Relaxed structures: Pm-3m CoAl(110) on I-42d CuAlTe2(110)

9 cells of CoAl(110) on 2 of CuAlTe2(110), with [2-21] along [1-10]; the film is strained by +0.7% and +0.1% in the plane and +0.0% along its normal. The learned potential PET-MAD placed the film on the substrate, for up to three pairs of terminations. DFT then relaxed up to 6 Å on each side of the interface, with the rest of the substrate held and the rest of the film rigid, and the same atoms of each slab alone.

The interface (72 Al, 54 Co, 18 Cu and 36 Te atoms), relaxed in r2SCAN+rVV10:
180
Lattice="4.9333 6.9338 0 -9.7455 6.9338 0 0 0 43.2" pbc="T T F"
Te -0.092 2.566 6.847
Te -2.498 9.5 6.847
Te -4.996 6.087 7.189
Te 2.344 6.087 7.189
Cu -0.404 0.307 7.888
Cu -2.81 7.241 7.888
Al 1.873 3.648 7.98
Al -0.533 10.582 7.98
Cu -0.842 3.397 9.141
Cu -3.248 10.33 9.141
Te -3.499 2.682 9.378
Te -1.187 5.999 9.361
Al -6.095 7.007 9.353
Al 1.245 7.007 9.353
Te -5.905 9.616 9.378
Te -3.593 12.933 9.361
Te 0.058 2.599 11.44
Cu -4.847 3.472 11.423
Te -2.348 9.533 11.44
Cu -7.253 10.406 11.423
Te -4.896 6.05 11.512
Te 2.444 6.05 11.512
Al -2.417 6.899 11.483
Al -4.823 13.833 11.483
Al -1.203 3.467 13.6
Te -8.505 6.098 13.637
Te -1.166 6.098 13.637
Cu -6.076 6.934 13.6
Cu 1.264 6.934 13.6
Te -6.083 9.503 13.562
Te 1.257 9.503 13.562
Al -3.609 10.401 13.6
Cu 0 0 15.727
Al -4.873 3.467 15.727
Al 2.467 3.467 15.727
Te -4.836 6.098 15.689
Te 2.504 6.098 15.689
Cu -2.406 6.934 15.727
Te -0.007 2.569 15.765
Te -2.413 9.503 15.765
Te -1.21 6.036 17.817
Te -3.616 12.97 17.817
Te -3.633 2.631 17.892
Cu -1.203 3.467 17.855
Al -6.076 6.934 17.855
Al 1.264 6.934 17.855
Te -6.039 9.565 17.892
Cu -3.609 10.401 17.855
Te 0.097 2.634 19.863
Al 4.838 6.972 19.866
Cu -4.859 3.509 19.975
Te 2.424 6.045 20.022
Al -2.38 6.963 20.003
Te -2.339 9.582 19.974
Cu -7.22 10.404 20.016
Te -4.872 6.067 20.067
Al -1.243 3.493 21.932
Te -3.715 12.972 21.96
Te -0.938 6.075 22.058
Cu -6.247 6.981 22.063
Cu 1.426 7.154 22.107
Te -5.981 9.507 22.065
Te -3.738 2.767 22.178
Al -3.449 10.32 22.275
Te 0.13 2.483 23.892
Te -6.337 5.342 24.199
Te 2.622 6.25 24.238
Te -2.93 8.397 24.244
Al -3.709 4.265 24.44
Cu -1.941 5.971 24.434
Al -7.132 10.148 24.353
Cu -4.414 13.105 24.42
Al -1.624 1.81 26.326
Co -7.784 5.588 26.336
Al -5.931 7.253 26.305
Al -8.611 7.912 26.343
Co -1.378 7.915 26.329
Al -4.841 11.023 26.324
Co 0.285 3.306 26.374
Co -2.45 4.119 26.375
Co -5.142 4.798 26.372
Al -0.458 5.625 26.356
Al -3.281 6.386 26.438
Co 4.085 6.424 26.44
Co 1.503 7.137 26.396
Co -4.011 8.71 26.447
Al 0.602 9.378 26.351
Al -2.12 10.225 26.377
Al 2.199 4.793 26.481
Co -6.729 9.489 26.491
Al -1.065 3.686 28.34
Al 0.044 7.533 28.319
Al -4.26 12.934 28.342
Co -0.268 1.37 28.371
Co -2.977 2.153 28.373
Al 1.632 2.904 28.379
Al -3.78 4.457 28.36
Al -6.491 5.239 28.357
Co 0.833 5.218 28.403
Co -1.862 6.003 28.388
Co -4.595 6.777 28.39
Al 2.761 6.769 28.389
Co -7.28 7.54 28.384
Al -2.658 8.312 28.367
Al -5.37 9.094 28.392
Co -0.75 9.85 28.367
Co -3.463 10.633 28.382
Co -6.171 11.395 28.423
Al -1.615 1.762 30.362
Co 0.289 3.304 30.361
Co -2.42 4.072 30.355
Co -5.132 4.843 30.356
Al 2.207 4.845 30.374
Co -7.845 5.615 30.36
Al -0.512 5.616 30.369
Al -3.223 6.386 30.363
Co 4.122 6.387 30.369
Al -5.939 7.155 30.371
Co 1.397 7.159 30.357
Al -8.652 7.923 30.359
Co -1.305 7.927 30.355
Co -4.019 8.697 30.368
Co -6.738 9.466 30.372
Al 0.601 9.466 30.36
Al -2.109 10.24 30.361
Al -4.818 11.012 30.372
Co -0.26 1.379 32.351
Co -2.974 2.149 32.351
Al 1.652 2.918 32.36
Al -1.062 3.688 32.36
Al -3.776 4.459 32.36
Al -6.49 5.229 32.36
Co 0.849 5.231 32.351
Co -1.864 6.001 32.351
Co -4.578 6.772 32.351
Al 2.761 6.77 32.36
Co -7.292 7.542 32.351
Al 0.048 7.54 32.36
Al -2.666 8.311 32.36
Al -5.38 9.081 32.36
Co -0.755 9.854 32.351
Co -3.468 10.624 32.351
Co -6.182 11.394 32.351
Al -4.27 12.933 32.36
Al -1.617 1.762 34.348
Co 0.294 3.304 34.307
Co -2.42 4.074 34.307
Co -5.133 4.844 34.307
Al 2.206 4.844 34.348
Co -7.847 5.615 34.307
Al -0.507 5.614 34.348
Al -3.221 6.385 34.348
Co 4.118 6.385 34.307
Al -5.935 7.155 34.348
Co 1.404 7.156 34.307
Al -8.649 7.926 34.348
Co -1.31 7.926 34.307
Co -4.024 8.696 34.307
Co -6.738 9.467 34.307
Al 0.602 9.466 34.348
Al -2.112 10.237 34.348
Al -4.825 11.007 34.348
Co -0.26 1.382 36.238
Co -2.974 2.152 36.238
Co 0.85 5.234 36.238
Co -1.864 6.005 36.238
Co -4.578 6.775 36.238
Co -7.292 7.545 36.238
Co -0.754 9.857 36.238
Co -3.468 10.627 36.238
Co -6.182 11.398 36.238
Al 1.652 2.922 36.39
Al -1.062 3.692 36.39
Al -3.776 4.463 36.39
Al -6.489 5.233 36.39
Al 2.762 6.774 36.39
Al 0.048 7.544 36.39
Al -2.666 8.315 36.39
Al -5.38 9.085 36.39
Al -4.27 12.937 36.39

The strained slab of Pm-3m CoAl(110) alone (54 Al and 54 Co atoms), relaxed in r2SCAN+rVV10:
108
Lattice="4.9333 6.9338 0 -9.7455 6.9338 0 0 0 24" pbc="T T F"
Al -1.612 1.766 6.932
Al 2.212 4.847 6.932
Al -0.502 5.618 6.932
Al -3.216 6.388 6.932
Al -5.93 7.159 6.932
Al -8.643 7.929 6.932
Al 0.608 9.47 6.932
Al -2.106 10.24 6.932
Al -4.82 11.011 6.932
Co 0.3 3.306 7.104
Co -2.414 4.077 7.104
Co -5.127 4.847 7.104
Co -7.841 5.618 7.104
Co 4.123 6.388 7.104
Co 1.41 7.159 7.104
Co -1.304 7.929 7.104
Co -4.018 8.699 7.104
Co -6.732 9.47 7.104
Co -0.255 1.379 9.033
Co -2.969 2.15 9.033
Al 1.657 2.92 9.003
Al -1.057 3.691 9.003
Al -3.771 4.461 9.003
Al -6.485 5.231 9.003
Co 0.855 5.232 9.033
Co -1.859 6.002 9.033
Co -4.573 6.772 9.033
Al 2.766 6.772 9.003
Co -7.287 7.543 9.033
Al 0.052 7.543 9.003
Al -2.661 8.313 9.003
Al -5.375 9.084 9.003
Co -0.749 9.854 9.033
Co -3.463 10.624 9.033
Co -6.177 11.395 9.033
Al -4.265 12.936 9.003
Al -1.612 1.764 10.997
Co 0.3 3.305 11.007
Co -2.414 4.076 11.007
Co -5.128 4.846 11.007
Al 2.211 4.846 10.997
Co -7.842 5.617 11.007
Al -0.502 5.616 10.997
Al -3.216 6.387 10.997
Co 4.123 6.387 11.007
Al -5.93 7.157 10.997
Co 1.41 7.157 11.007
Al -8.644 7.928 10.997
Co -1.304 7.928 11.007
Co -4.018 8.698 11.007
Co -6.732 9.469 11.007
Al 0.607 9.469 10.997
Al -2.106 10.239 10.997
Al -4.82 11.009 10.997
Co -0.255 1.379 12.988
Co -2.969 2.15 12.988
Al 1.657 2.919 12.997
Al -1.057 3.689 12.997
Al -3.771 4.46 12.997
Al -6.485 5.23 12.997
Co 0.855 5.232 12.988
Co -1.859 6.002 12.988
Co -4.573 6.772 12.988
Al 2.767 6.771 12.997
Co -7.287 7.543 12.988
Al 0.053 7.541 12.997
Al -2.661 8.312 12.997
Al -5.375 9.082 12.997
Co -0.749 9.854 12.988
Co -3.463 10.625 12.988
Co -6.177 11.395 12.988
Al -4.265 12.934 12.997
Co 0.299 3.304 14.944
Co -2.414 4.075 14.944
Co -5.128 4.845 14.944
Co -7.842 5.615 14.944
Co 4.123 6.386 14.944
Co 1.409 7.156 14.944
Co -1.305 7.927 14.944
Co -4.019 8.697 14.944
Co -6.732 9.467 14.944
Al -1.612 1.763 14.985
Al 2.212 4.845 14.985
Al -0.502 5.615 14.985
Al -3.216 6.385 14.985
Al -5.93 7.156 14.985
Al -8.644 7.926 14.985
Al 0.607 9.467 14.985
Al -2.106 10.237 14.985
Al -4.82 11.008 14.985
Co -0.255 1.383 16.876
Co -2.969 2.153 16.876
Co 0.855 5.235 16.876
Co -1.859 6.005 16.876
Co -4.573 6.776 16.876
Co -7.286 7.546 16.876
Co -0.749 9.857 16.876
Co -3.463 10.628 16.876
Co -6.177 11.398 16.876
Al 1.657 2.922 17.028
Al -1.057 3.693 17.028
Al -3.77 4.463 17.028
Al -6.484 5.234 17.028
Al 2.767 6.774 17.028
Al 0.053 7.545 17.028
Al -2.661 8.315 17.028
Al -5.374 9.086 17.028
Al -4.265 12.938 17.028
